Relaxed structures: F-43m BeSe(111)B on Fm-3m ZrO2(111)

4 cells of BeSe(111)B on 4 of ZrO2(111), with [01-1] along [10-1]; the film is strained by −1.5% and −1.5% in the plane and +0.6% along its normal. The learned potential PET-MAD placed the film on the substrate, for up to three pairs of terminations. DFT then relaxed up to 6 Å on each side of the interface, with the rest of the substrate held and the rest of the film rigid, and the same atoms of each slab alone.

The interface (32 Be, 56 O, 32 Se and 28 Zr atoms), relaxed in r2SCAN+rVV10:
148
Lattice="7.1852 0 0 -3.5926 6.2226 0 0 0 56" pbc="T T F"
O 0.003 2.074 6.517
O 3.596 2.074 6.517
O -1.793 5.186 6.517
O 1.799 5.186 6.517
Zr 1.795 3.103 7.311
Zr 5.387 3.103 7.311
Zr -0.002 6.214 7.311
Zr 3.591 6.214 7.311
O 1.798 1.035 8.051
O 5.391 1.035 8.051
O 0.002 4.146 8.051
O 3.595 4.146 8.051
O -1.796 3.109 9.459
O 1.797 3.109 9.459
O -3.592 6.221 9.459
O 0.001 6.221 9.459
Zr 1.792 1.035 10.205
Zr 5.385 1.035 10.205
Zr -0.005 4.146 10.205
Zr 3.588 4.146 10.205
O 0.001 2.072 10.933
O 3.593 2.072 10.933
O -1.796 5.184 10.933
O 1.797 5.184 10.933
O 1.796 1.037 12.403
O 5.389 1.037 12.403
O 0 4.148 12.403
O 3.593 4.148 12.403
Zr 0 2.074 13.137
Zr 3.593 2.074 13.137
Zr -1.796 5.186 13.137
Zr 1.796 5.186 13.137
O 0 0 13.87
O 3.593 0 13.87
O -1.796 3.111 13.87
O 1.796 3.111 13.87
O 0 2.074 15.337
O 3.593 2.074 15.337
O -1.796 5.186 15.337
O 1.796 5.186 15.337
Zr 0 0 16.07
Zr 3.593 0 16.07
Zr -1.796 3.111 16.07
Zr 1.796 3.111 16.07
O 1.796 1.037 16.803
O 5.389 1.037 16.803
O 0 4.148 16.803
O 3.593 4.148 16.803
O 0 0 18.27
O 3.593 0 18.27
O -1.796 3.111 18.27
O 1.796 3.111 18.27
Zr 1.796 1.037 19.003
Zr 5.389 1.037 19.003
Zr 0 4.148 19.003
Zr 3.593 4.148 19.003
O 0 2.074 19.737
O 3.593 2.074 19.737
O -1.796 5.186 19.737
O 1.796 5.186 19.737
O 5.388 1.115 21.194
O -0.068 4.11 21.194
O 3.661 4.109 21.196
O 1.797 1.036 21.289
Zr 1.797 5.186 21.908
Zr -0.012 2.081 21.963
Zr 3.605 2.08 21.962
Zr -1.796 5.171 21.962
O 1.795 3.221 22.646
O 0.096 6.168 22.648
O 3.497 6.169 22.646
O -1.794 3.11 22.844
O 0.18 1.97 24.078
O 3.414 1.972 24.075
O -1.797 5.391 24.074
O 1.798 5.184 24.194
Zr 1.797 3.15 24.806
Zr 0.034 6.203 24.806
Zr 3.559 6.202 24.807
Zr -1.796 3.111 24.99
O 5.388 1.105 25.498
O -0.059 4.115 25.499
O 3.653 4.114 25.501
O 1.8 1.034 25.799
Be 1.799 1.035 27.279
Se -1.794 3.11 28.161
Se 0.025 0.012 28.315
Se 3.572 0.012 28.317
Se 1.798 3.084 28.315
Be 5.391 1.122 29.041
Be -0.073 4.105 29.041
Be 3.669 4.105 29.04
Be 1.798 1.037 29.383
Se 5.391 1.042 31.308
Se -0.004 4.145 31.308
Se 3.599 4.145 31.307
Se 1.798 1.037 31.491
Be -0.033 2.094 32.123
Be 3.629 2.094 32.122
Be -1.795 5.145 32.122
Be 1.798 5.185 32.084
Se 0.001 2.074 34.344
Se 3.594 2.074 34.344
Se -1.795 5.186 34.344
Se 1.798 5.186 34.344
Be 0.001 0 35.105
Be 3.594 0 35.105
Be -1.795 3.112 35.105
Be 1.798 3.112 35.105
Se 0.001 0 37.339
Se 3.594 0 37.339
Se -1.795 3.112 37.339
Se 1.798 3.112 37.339
Be 1.798 1.037 38.1
Be 5.39 1.037 38.1
Be 0.001 4.149 38.1
Be 3.594 4.149 38.1
Se 1.798 1.037 40.334
Se 5.39 1.037 40.334
Se 0.001 4.149 40.334
Se 3.594 4.149 40.334
Be 0.001 2.074 41.096
Be 3.594 2.074 41.096
Be -1.795 5.186 41.096
Be 1.798 5.186 41.096
Se 0.001 2.074 43.33
Se 3.594 2.074 43.33
Se -1.795 5.186 43.33
Se 1.798 5.186 43.33
Be 0.001 0 44.091
Be 3.594 0 44.091
Be -1.795 3.112 44.091
Be 1.798 3.112 44.091
Se -1.793 3.12 46.309
Se 1.8 3.112 46.312
Se -3.583 6.219 46.309
Se -0.003 6.22 46.309
Be 5.392 1.038 47.021
Be 1.8 1.036 47.114
Be 0.004 4.149 47.114
Be 3.597 4.149 47.114
Se 1.799 0.917 49.346
Se 5.394 1.04 49.312
Se -0.103 4.212 49.345
Se 3.7 4.21 49.346
Be 0.112 2.139 49.418
Be 3.488 2.136 49.417
Be 1.798 5.063 49.415

The strained slab of F-43m BeSe(111)B alone (32 Be and 32 Se atoms), relaxed in r2SCAN+rVV10:
64
Lattice="7.1852 0 0 -3.5926 6.2226 0 0 0 34.56" pbc="T T F"
Be 1.799 5.186 6.606
Se 0.017 0.009 6.738
Se 3.582 0.009 6.737
Se -1.793 3.112 6.715
Se 1.8 3.097 6.738
Be 5.392 1.164 7.633
Be -0.106 4.087 7.633
Be 3.705 4.086 7.633
Be 1.799 1.038 7.695
Se 1.798 1.039 9.869
Se 5.391 1.042 9.856
Se 0 4.15 9.856
Se 3.597 4.15 9.856
Be -0.013 2.085 10.621
Be 3.609 2.085 10.621
Be -1.794 5.171 10.621
Be 1.798 5.188 10.612
Se 0.001 2.077 12.844
Se 3.593 2.077 12.844
Se -1.796 5.188 12.844
Se 1.797 5.188 12.844
Be 0.001 0.003 13.605
Be 3.593 0.003 13.605
Be -1.796 3.114 13.605
Be 1.797 3.114 13.605
Se 0.001 0.003 15.839
Se 3.593 0.003 15.839
Se -1.796 3.114 15.839
Se 1.797 3.114 15.839
Be 1.797 1.04 16.601
Be 5.389 1.04 16.601
Be 0.001 4.151 16.601
Be 3.593 4.151 16.601
Se 1.797 1.04 18.835
Se 5.39 1.04 18.835
Se 0.001 4.151 18.835
Se 3.593 4.151 18.835
Be 0.001 2.077 19.596
Be 3.593 2.077 19.596
Be -1.796 5.188 19.596
Be 1.797 5.188 19.596
Se 0.001 2.077 21.83
Se 3.593 2.077 21.83
Se -1.796 5.188 21.83
Se 1.797 5.188 21.83
Be 0.001 0.003 22.591
Be 3.593 0.003 22.591
Be -1.796 3.114 22.591
Be 1.797 3.114 22.591
Se 3.589 0 24.809
Se -1.794 3.122 24.809
Se 1.8 3.114 24.813
Se -3.584 6.222 24.809
Be 5.392 1.04 25.521
Be 1.799 1.039 25.615
Be 0.004 4.152 25.615
Be 3.596 4.152 25.615
Se 1.798 0.92 27.846
Se 5.393 1.042 27.812
Se -0.104 4.215 27.845
Se 3.699 4.213 27.846
Be 0.111 2.142 27.919
Be 3.487 2.139 27.917
Be 1.797 5.065 27.916

The interface (32 Be, 56 O, 32 Se and 28 Zr atoms), relaxed in r2SCAN+rVV10:
148
Lattice="7.1852 0 0 -3.5926 6.2226 0 0 0 60.48" pbc="T T F"
O 0.003 2.074 7.361
O 3.596 2.074 7.361
O -1.793 5.186 7.361
O 1.799 5.186 7.361
Zr 1.795 3.103 8.155
Zr 5.387 3.103 8.155
Zr -0.002 6.214 8.155
Zr 3.591 6.214 8.155
O 1.798 1.035 8.895
O 5.391 1.035 8.895
O 0.002 4.146 8.895
O 3.595 4.146 8.895
O -1.796 3.109 10.303
O 1.797 3.109 10.303
O -3.592 6.221 10.303
O 0.001 6.221 10.303
Zr 1.792 1.035 11.049
Zr 5.385 1.035 11.049
Zr -0.005 4.146 11.049
Zr 3.588 4.146 11.049
O 0.001 2.072 11.778
O 3.593 2.072 11.778
O -1.796 5.184 11.778
O 1.797 5.184 11.778
O 1.796 1.037 13.247
O 5.389 1.037 13.247
O 0 4.148 13.247
O 3.593 4.148 13.247
Zr 0 2.074 13.981
Zr 3.593 2.074 13.981
Zr -1.796 5.186 13.981
Zr 1.796 5.186 13.981
O 0 0 14.714
O 3.593 0 14.714
O -1.796 3.111 14.714
O 1.796 3.111 14.714
O 0 2.074 16.181
O 3.593 2.074 16.181
O -1.796 5.186 16.181
O 1.796 5.186 16.181
Zr 0 0 16.914
Zr 3.593 0 16.914
Zr -1.796 3.111 16.914
Zr 1.796 3.111 16.914
O 1.796 1.037 17.648
O 5.389 1.037 17.648
O 0 4.148 17.648
O 3.593 4.148 17.648
O 0 0 19.114
O 3.593 0 19.114
O -1.796 3.111 19.114
O 1.796 3.111 19.114
Zr 1.796 1.037 19.848
Zr 5.389 1.037 19.848
Zr 0 4.148 19.848
Zr 3.593 4.148 19.848
O 0 2.074 20.581
O 3.593 2.074 20.581
O -1.796 5.186 20.581
O 1.796 5.186 20.581
O 5.425 1.043 22.049
O 3.603 4.17 22.028
O 1.758 1.03 22.066
O -0.013 4.126 22.089
Zr -0.006 2.067 22.774
Zr 3.593 2.078 22.805
Zr -1.807 5.181 22.784
Zr 1.802 5.183 22.791
O 3.611 0.036 23.483
O 1.86 3.12 23.524
O 5.321 3.1 23.557
O 3.574 6.188 23.568
O 0.02 2.123 24.882
O -1.718 5.197 24.92
O 3.56 2.022 25.028
O 1.711 5.165 24.953
Zr 0.005 0.013 25.682
Zr -1.774 3.116 25.703
Zr 1.765 3.103 25.682
Zr -0.004 6.199 25.656
O 3.613 4.207 26.409
O 1.685 1.015 26.493
O 5.483 1.04 26.453
O -0.026 4.1 26.492
Se 3.602 0.062 29.004
Se 1.842 3.122 29.012
Se 5.359 3.117 29.018
Be 3.599 2.097 29.887
Be 0.01 2.543 29.919
Be -1.404 4.991 29.922
Be 1.422 4.992 29.926
Se 0.008 2.082 32.079
Se 3.599 2.099 32.113
Se -1.805 5.221 32.08
Se 1.819 5.221 32.083
Be 1.819 1.072 32.842
Be 5.38 1.073 32.841
Be 0.007 4.174 32.846
Be 3.6 4.155 32.84
Se 1.802 1.063 35.078
Se 5.395 1.063 35.078
Se 0.006 4.175 35.078
Se 3.599 4.175 35.078
Be 0.006 0.026 35.839
Be 3.599 0.026 35.839
Be -1.79 3.138 35.839
Be 1.802 3.138 35.839
Se 0.006 0.026 38.073
Se 3.599 0.026 38.073
Se -1.79 3.138 38.073
Se 1.802 3.138 38.073
Be 0.006 2.1 38.835
Be 3.599 2.1 38.835
Be -1.79 5.212 38.835
Be 1.802 5.212 38.835
Se 0.006 2.1 41.068
Se 3.599 2.1 41.068
Se -1.79 5.212 41.068
Se 1.802 5.212 41.068
Be 1.802 1.063 41.83
Be 5.395 1.063 41.83
Be 0.006 4.175 41.83
Be 3.599 4.175 41.83
Se 1.802 1.063 44.064
Se 5.395 1.063 44.064
Se 0.006 4.175 44.064
Se 3.599 4.175 44.064
Be 0.006 0.026 44.825
Be 3.599 0.026 44.825
Be -1.79 3.138 44.825
Be 1.802 3.138 44.825
Se 0.009 0.025 47.062
Se 3.602 0.025 47.068
Se -1.789 3.135 47.068
Se 1.806 3.135 47.069
Be 0.008 2.099 47.794
Be 3.601 2.097 47.781
Be -1.787 5.21 47.793
Be 1.805 5.209 47.795
Se 3.602 2.097 50.144
Se 0.01 2.157 50.075
Se -1.739 5.178 50.071
Se 1.759 5.18 50.075
Be 1.754 1.03 50.372
Be 5.449 1.032 50.37
Be 3.602 4.227 50.376
Be 0.009 4.176 51.152
Se 0.009 4.198 53.159

The strained slab of F-43m BeSe(111)B alone (32 Be and 32 Se atoms), relaxed in r2SCAN+rVV10:
64
Lattice="7.1852 0 0 -3.5926 6.2226 0 0 0 38.4" pbc="T T F"
Se 3.598 0.058 7.114
Se 1.829 3.121 7.114
Se 5.367 3.122 7.114
Be 3.598 2.1 8.003
Be 0.006 2.562 8.054
Be -1.391 4.981 8.054
Be 1.402 4.981 8.054
Se 0.007 2.082 10.207
Se 3.6 2.1 10.232
Se -1.805 5.22 10.207
Se 1.819 5.22 10.207
Be 1.822 1.073 10.966
Be 5.378 1.073 10.966
Be 0.007 4.174 10.974
Be 3.6 4.153 10.966
Se 1.807 1.061 13.203
Se 5.399 1.061 13.203
Se 0.01 4.172 13.203
Se 3.603 4.172 13.203
Be 0.01 0.024 13.964
Be 3.603 0.024 13.964
Be -1.786 3.135 13.964
Be 1.806 3.135 13.964
Se 0.01 0.024 16.198
Se 3.603 0.024 16.198
Se -1.786 3.135 16.198
Se 1.807 3.135 16.198
Be 0.01 2.098 16.959
Be 3.603 2.098 16.959
Be -1.786 5.209 16.959
Be 1.807 5.209 16.959
Se 0.01 2.098 19.193
Se 3.603 2.098 19.193
Se -1.786 5.209 19.193
Se 1.807 5.209 19.193
Be 1.807 1.061 19.955
Be 5.399 1.061 19.955
Be 0.01 4.172 19.955
Be 3.603 4.172 19.955
Se 1.807 1.061 22.189
Se 5.399 1.061 22.189
Se 0.01 4.172 22.189
Se 3.603 4.172 22.189
Be 0.01 0.024 22.95
Be 3.603 0.024 22.95
Be -1.786 3.135 22.95
Be 1.806 3.135 22.95
Se 0.013 0.023 25.187
Se 3.606 0.023 25.193
Se -1.785 3.133 25.193
Se 1.81 3.133 25.193
Be 0.013 2.096 25.919
Be 3.605 2.095 25.905
Be -1.783 5.207 25.918
Be 1.809 5.207 25.92
Se 0.014 2.155 28.2
Se -1.735 5.176 28.196
Se 1.763 5.178 28.2
Se 3.606 2.095 28.268
Be 1.758 1.028 28.496
Be 5.453 1.029 28.494
Be 3.606 4.225 28.501
Be 0.013 4.174 29.277
Se 0.014 4.195 31.284
